Relaxed crystal structures

Ta2CrFeC3 (Cm), relaxed in r2SCAN:
{"group": "Cm", "cell": {"a": 10.331, "b": 3.078, "c": 5.126, "beta": 107.88}, "sites": [["Ta", "2a", 0.39, 0, 0.165], ["Ta", "2a", 0.6132, 0, 0.8694], ["Cr", "2a", 0.1613, 0, 0.3725], ["Fe", "2a", 0.8527, 0, 0.6689], ["C", "2a", 0.0036, 0, 1.0202], ["C", "2a", 0.2434, 0, 0.7637], ["C", "2a", 0.7614, 0, 0.2735]]}
